Relaxed structures: P4/nmm LaCuOS(102) on F-43m SiGe(110)

1 cell of LaCuOS(102) on 2 of SiGe(110), with [010] along [1-10]; the film is strained by −1.4% and −4.6% in the plane and +2.9% along its normal. The learned potential PET-MAD placed the film on the substrate, for up to three pairs of terminations. DFT then relaxed up to 6 Å on each side of the interface, with the rest of the substrate held and the rest of the film rigid, and the same atoms of each slab alone.

The interface (14 Cu, 24 Ge, 4 H, 14 La, 14 O, 14 S and 24 Si atoms), relaxed in r2SCAN+rVV10:
108
Lattice="3.9106 0 0 0 11.061 0 0 0 57.6" pbc="T T F"
H 0.014 0.519 6.731
H 1.962 3.64 6.701
H 0.014 6.05 6.731
H 1.962 9.171 6.701
Si 0.007 1.399 7.938
Si 0.007 6.929 7.938
Ge 1.963 2.748 7.953
Ge 1.963 8.278 7.953
Ge 0.007 0.002 9.873
Si 1.961 4.153 9.872
Ge 0.007 5.533 9.873
Si 1.961 9.684 9.872
Si 0.003 1.384 11.826
Ge 1.959 2.766 11.828
Si 0.003 6.914 11.826
Ge 1.959 8.297 11.828
Ge 0 0 13.781
Si 1.955 4.148 13.781
Ge 0 5.53 13.781
Si 1.955 9.678 13.781
Si 0 1.383 15.737
Ge 1.955 2.765 15.737
Si 0 6.913 15.737
Ge 1.955 8.296 15.737
Ge 0 0 17.692
Si 1.955 4.148 17.692
Ge 0 5.53 17.692
Si 1.955 9.678 17.692
Si 0 1.383 19.647
Ge 1.955 2.765 19.647
Si 0 6.913 19.647
Ge 1.955 8.296 19.647
Ge 0 0 21.603
Si 1.955 4.148 21.603
Ge 0 5.53 21.603
Si 1.955 9.678 21.603
Si 0 1.383 23.558
Ge 1.955 2.765 23.558
Si 0 6.913 23.558
Ge 1.955 8.296 23.558
Si 1.954 4.152 25.542
Ge 3.91 5.543 25.524
Si 1.955 9.659 25.527
Ge 3.91 11.046 25.494
Si 3.91 1.315 27.469
Ge 1.954 2.716 27.475
Si 3.909 6.935 27.486
Ge 1.954 8.343 27.548
Ge 3.909 5.465 29.331
Ge 3.909 0.148 29.538
Si 1.953 4.126 29.467
Si 1.954 9.794 29.458
O 1.953 3.4 30.978
Cu 1.953 8.874 31.605
La 1.953 1.012 32.005
S 1.953 6.576 32.154
La 3.908 4.358 32.3
S 3.908 9.706 32.636
O 3.908 2.161 32.813
Cu 3.908 7.464 33.152
O 1.953 0.766 34.354
Cu 1.953 6.3 34.492
S 1.953 4.023 34.937
La 1.953 9.579 35.093
La 3.908 1.674 35.226
S 3.908 7.181 35.53
Cu 3.909 4.896 36.016
O 3.908 10.559 35.964
Cu 1.954 3.713 37.383
O 1.953 9.204 37.423
S 1.954 1.447 37.964
La 1.954 6.987 38.064
La 3.908 10.14 38.29
S 3.907 4.613 38.39
O 3.909 7.917 38.932
Cu 3.91 2.343 38.976
Cu 1.954 1.129 40.36
O 1.953 6.619 40.4
S 1.954 9.923 40.941
La 1.954 4.402 41.041
La 3.908 7.555 41.267
S 3.907 2.028 41.367
O 3.909 5.332 41.908
Cu 3.91 10.819 41.953
Cu 1.954 9.605 43.337
O 1.953 4.034 43.377
S 1.954 7.338 43.918
La 1.954 1.817 44.018
La 3.908 4.97 44.244
S 3.907 10.504 44.344
O 3.909 2.747 44.885
Cu 3.91 8.234 44.93
O 1.953 1.419 46.341
Cu 1.955 7.01 46.323
S 1.955 4.73 46.826
La 1.953 10.25 46.96
La 3.906 2.374 47.186
S 0 7.933 47.312
O 3.909 0.128 47.85
Cu 3.909 5.678 47.875
Cu 1.954 4.51 49.167
O 1.955 9.866 49.326
S 1.957 2.127 49.963
La 1.954 7.706 50.13
La 3.909 10.826 50.123
S 3.91 5.431 50.226
Cu 0.001 3.185 50.269
O 0.001 8.644 50.934

The strained slab of P4/nmm LaCuOS(102) alone (14 Cu, 14 La, 14 O and 14 S atoms), relaxed in r2SCAN+rVV10:
56
Lattice="3.9106 0 0 0 11.061 0 0 0 33.6" pbc="T T F"
O 1.954 3.327 6.971
S 1.954 6.566 7.702
Cu 1.955 8.805 7.659
La 1.954 1.154 7.813
La 3.909 4.274 7.787
S 3.91 9.854 7.94
O 3.91 2.122 8.597
Cu 3.91 7.479 8.745
Cu 1.954 6.307 10.046
O 1.954 0.798 10.08
S 1.954 4.061 10.628
La 1.953 9.611 10.759
La 3.909 1.741 10.976
S 3.909 7.252 11.109
Cu 3.909 4.975 11.625
O 3.909 10.572 11.605
Cu 1.954 3.748 13.029
O 1.953 9.239 13.069
S 1.955 1.482 13.61
La 1.954 7.022 13.71
La 3.908 10.175 13.936
S 3.908 4.648 14.036
Cu 0 2.378 14.622
O 3.909 7.952 14.578
Cu 1.954 1.163 16.006
O 1.953 6.654 16.046
S 1.955 9.958 16.587
La 1.954 4.437 16.687
La 3.908 7.59 16.913
S 3.908 2.063 17.013
O 3.909 5.367 17.554
Cu 0 10.854 17.599
O 1.953 4.069 19.023
Cu 1.954 9.639 18.983
S 1.955 7.373 19.564
La 1.954 1.852 19.664
La 3.908 5.005 19.89
S 3.908 10.539 19.99
O 3.909 2.782 20.531
Cu 0 8.269 20.576
O 1.954 1.454 21.987
Cu 1.956 7.045 21.969
S 1.956 4.765 22.472
La 1.954 10.285 22.606
La 3.907 2.409 22.831
S 0.001 7.968 22.957
O 3.91 0.163 23.495
Cu 3.91 5.713 23.521
Cu 1.955 4.545 24.812
O 1.956 9.901 24.971
S 1.958 2.162 25.609
La 1.955 7.741 25.776
La 3.909 10.861 25.769
Cu 0.002 3.22 25.915
S 0 5.466 25.872
O 0.002 8.679 26.58
